Relaxed crystal structures

UB2N (R-3m), relaxed in r2SCAN:
{"group": "R-3m", "cell": {"a": 6.43, "c": 11.07}, "sites": [["U", "3a", 0, 0, 0], ["U", "6c", 0, 0, 0.3091], ["B", "18g", 0.2716, 0, 0.5], ["N", "9d", 0.5, 0, 0.5]]}

UTaCN (Pnma), relaxed in r2SCAN:
{"group": "Pnma", "cell": {"a": 5.734, "b": 3.269, "c": 11.09}, "sites": [["U", "4c", 0.0801, 0.25, 0.1411], ["Ta", "4c", 0.4201, 0.25, 0.8958], ["N", "4c", 0.1622, 0.25, 0.756], ["C", "4c", 0.7492, 0.25, 0.0061]]}

UWCN (Pnma), relaxed in r2SCAN:
{"group": "Pnma", "cell": {"a": 5.638, "b": 3.186, "c": 11.035}, "sites": [["U", "4c", 0.0789, 0.25, 0.1441], ["W", "4c", 0.4292, 0.25, 0.9005], ["N", "4c", 0.1669, 0.25, 0.7554], ["C", "4c", 0.7511, 0.25, 0.0069]]}

UReCN (Pnma), relaxed in r2SCAN:
{"group": "Pnma", "cell": {"a": 5.65, "b": 3.142, "c": 11.057}, "sites": [["U", "4c", 0.0766, 0.25, 0.1455], ["Re", "4c", 0.4316, 0.25, 0.9029], ["N", "4c", 0.1714, 0.25, 0.7547], ["C", "4c", 0.7444, 0.25, 0.0052]]}

UBN2 (P21/m), relaxed in r2SCAN:
{"group": "P2_1/m", "cell": {"a": 5.207, "b": 3.682, "c": 6.361, "beta": 111.9}, "sites": [["U", "2e", 0.2008, 0.25, 0.2698], ["B", "2e", 0.2727, 0.25, 0.7434], ["N", "2e", 0.1287, 0.25, 0.8839], ["N", "2e", 0.4944, 0.25, 0.6787]]}

UBN (Cmcm), no spin, relaxed in r2SCAN:
{"group": "Cmcm", "cell": {"a": 3.58, "b": 11.773, "c": 3.242}, "sites": [["U", "4c", 0, 0.136, 0.25], ["B", "4c", 0, 0.466, 0.25], ["N", "4c", 0, 0.3376, 0.25]]}

UWCN (Pnma), no spin, relaxed in r2SCAN:
{"group": "Pnma", "cell": {"a": 5.605, "b": 3.166, "c": 11.014}, "sites": [["U", "4c", 0.078, 0.25, 0.1441], ["W", "4c", 0.4268, 0.25, 0.9009], ["N", "4c", 0.1639, 0.25, 0.7559], ["C", "4c", 0.753, 0.25, 0.0059]]}
